Relaxed surfaces of Hf2BiInO8 (P2)

Miller indices refer to the conventional cell with roughly a = 5.3 Å, b = 5.8 Å, c = 5.0 Å, beta = 90.5°. A slab's termination, or an adsorbate's site, needn't be the most stable one. Unless it was free, the lattice is the bulk crystal's, which may come from another functional.

A (120) slab (3 Bi, 6 Hf, 3 In and 24 O atoms), relaxed in r2SCAN with the first 14 atoms held:
36
Lattice="4.9619 0 0 0.0584 12.0065 0 0 0 22.0472" pbc="T T F"
O 1.389 11.7 8.215
O 3.894 4.467 8.783
O 3.66 10.433 8.857
O 3.876 7.336 9.047
O 3.66 1.239 9.068
Hf 0.058 9.053 9.4
In 2.51 3.011 9.47
Bi 0.044 5.707 10.024
Hf 2.554 11.695 10.051
O 1.156 7.418 10.41
O 1.389 1.373 10.482
O 1.203 10.267 10.664
O 1.36 4.297 10.754
O 3.923 9.071 11.322
O 4.034 11.759 6.239
O 3.292 8.573 6.301
O 4.079 2.694 6.372
O 3.523 5.716 6.354
Hf 4.81 4.417 6.998
In 2.647 10.36 6.992
Bi 4.888 1.097 7.44
Hf 2.651 7.157 7.456
O 1.177 2.794 7.859
O 1.295 8.767 7.92
O 1.141 5.697 8.068
O 3.66 2.972 11.508
O 3.729 5.838 11.585
O 3.836 11.925 11.603
Hf 0.155 1.659 11.998
In 2.449 7.625 12.08
Hf 2.368 4.282 12.497
Bi 0.162 10.356 12.485
O 0.793 0.09 13.235
O 1.138 2.895 13.169
O 1.891 5.998 13.223
O 1.399 9.01 13.308

A (120) slab (3 Bi, 6 Hf, 3 In and 24 O atoms), relaxed in r2SCAN with the first 12 atoms held:
36
Lattice="4.9619 0 0 0.0584 12.0065 0 0 0 22.0472" pbc="T T F"
O 1.399 9.01 6.239
O 0.793 0.09 6.312
O 1.891 5.998 6.324
O 1.138 2.895 6.378
Hf 2.368 4.282 7.051
Bi 0.162 10.356 7.063
Hf 0.155 1.659 7.55
In 2.449 7.625 7.467
O 3.836 11.925 7.944
O 3.66 2.972 8.039
O 3.729 5.838 7.963
O 3.923 9.071 8.226
O 1.375 4.337 8.823
O 1.217 10.364 8.928
O 1.403 1.332 9.042
O 1.173 7.461 9.124
Bi 0.04 5.772 9.558
Hf 2.646 11.711 9.574
In 2.499 2.923 10.032
Hf 0.138 9.041 10.151
O 3.748 1.235 10.481
O 3.877 7.378 10.585
O 3.865 4.371 10.706
O 3.719 10.395 10.691
O 1.101 5.735 11.489
O 1.567 11.792 11.532
O 1.195 2.797 11.687
O 1.333 8.801 11.658
Bi 4.948 1.101 12.163
Hf 2.64 7.17 12.158
Hf 4.762 4.384 12.491
In 2.747 10.354 12.621
O 4.108 2.671 13.224
O 3.491 5.676 13.18
O 3.28 8.551 13.35
O 4.164 11.717 13.352

A (120) slab with H added as an adsorbate (3 Bi, 1 H, 6 Hf, 3 In and 24 O atoms, net moment 1 μB), relaxed in r2SCAN with the first 12 atoms held:
37
Lattice="4.9619 0 0 0.0584 12.0065 0 0 0 22.0472" pbc="T T F"
O 1.399 9.01 6.239
O 0.793 0.09 6.312
O 1.891 5.998 6.324
O 1.138 2.895 6.378
Hf 2.368 4.282 7.051
Bi 0.162 10.356 7.063
Hf 0.155 1.659 7.55
In 2.449 7.625 7.467
O 3.836 11.925 7.944
O 3.66 2.972 8.039
O 3.729 5.838 7.963
O 3.923 9.071 8.226
O 1.407 4.259 8.805
O 1.204 10.395 8.948
O 1.403 1.325 9.047
O 1.243 7.534 9.197
Bi 0.049 5.741 9.552
Hf 2.649 11.724 9.558
In 2.496 2.933 10.055
Hf 0.181 9.028 10.185
O 3.71 1.239 10.548
O 3.889 7.477 10.743
O 3.721 10.397 10.701
O 3.738 4.404 10.905
O 1.508 11.823 11.533
O 1.145 2.821 11.691
O 1.188 5.709 11.819
O 1.39 8.836 11.782
Bi 4.925 1.142 12.218
Hf 2.595 7.087 12.183
Hf 4.741 4.418 12.582
In 2.703 10.423 12.568
O 3.662 5.887 13.347
O 4.203 2.671 13.413
O 4.143 11.688 13.376
O 3.082 8.618 13.625
H 3.825 8.487 14.222

A (120) slab with H added as an adsorbate (3 Bi, 1 H, 6 Hf, 3 In and 24 O atoms, net moment 1 μB), relaxed in r2SCAN with the first 12 atoms held:
37
Lattice="4.9619 0 0 0.0584 12.0065 0 0 0 22.0472" pbc="T T F"
O 1.399 9.01 6.239
O 0.793 0.09 6.312
O 1.891 5.998 6.324
O 1.138 2.895 6.378
Hf 2.368 4.282 7.051
Bi 0.162 10.356 7.063
Hf 0.155 1.659 7.55
In 2.449 7.625 7.467
O 3.836 11.925 7.944
O 3.66 2.972 8.039
O 3.729 5.838 7.963
O 3.923 9.071 8.226
O 1.381 4.354 8.836
O 1.247 10.343 8.885
O 1.371 1.333 9.072
O 1.192 7.475 9.13
Bi 0.043 5.805 9.54
Hf 2.644 11.706 9.592
In 2.465 2.926 10.058
Hf 0.193 9.09 10.173
O 3.635 1.228 10.592
O 3.91 7.393 10.566
O 3.87 4.379 10.706
O 3.731 10.384 10.708
O 1.407 11.487 11.383
O 1.124 5.774 11.511
O 1.325 8.704 11.705
O 1.174 2.865 11.759
Bi 4.966 0.957 12.222
Hf 2.695 7.155 12.156
Hf 4.84 4.438 12.439
In 2.699 10.29 12.616
O 3.516 5.65 13.184
O 3.349 8.523 13.349
O 3.698 11.898 13.457
O 4.306 2.825 13.605
H 3.566 2.681 14.201

A (120) slab with H added as an adsorbate (3 Bi, 1 H, 6 Hf, 3 In and 24 O atoms, net moment 1 μB), relaxed in r2SCAN with the first 12 atoms held:
37
Lattice="4.9619 0 0 0.0584 12.0065 0 0 0 22.0472" pbc="T T F"
O 4.034 11.759 6.239
O 3.292 8.573 6.301
O 4.079 2.694 6.371
O 3.523 5.716 6.354
Hf 4.81 4.417 6.998
In 2.647 10.36 6.991
Bi 4.888 1.097 7.44
Hf 2.651 7.157 7.456
O 1.177 2.794 7.859
O 1.295 8.767 7.92
O 1.141 5.697 8.068
O 1.389 11.7 8.215
O 3.888 4.395 8.798
O 3.909 7.394 9.005
O 3.645 10.367 8.957
O 3.658 1.221 9.07
In 2.502 2.943 9.494
Hf 0.15 9.093 9.49
Bi 0.064 5.791 9.945
Hf 2.572 11.712 10.067
O 1.226 7.445 10.428
O 1.362 1.371 10.52
O 1.383 4.364 10.675
O 1.188 10.353 10.82
O 3.982 8.917 11.417
O 3.617 2.951 11.53
O 3.802 5.799 11.551
O 3.82 11.971 11.608
Hf 0.123 1.654 12.019
In 2.571 7.525 12.054
Hf 2.333 4.286 12.443
Bi 4.972 10.394 12.663
O 1.086 2.958 13.157
O 0.802 0.19 13.319
O 1.956 5.994 13.285
O 1.762 9.014 13.386
H 1.497 8.515 14.171
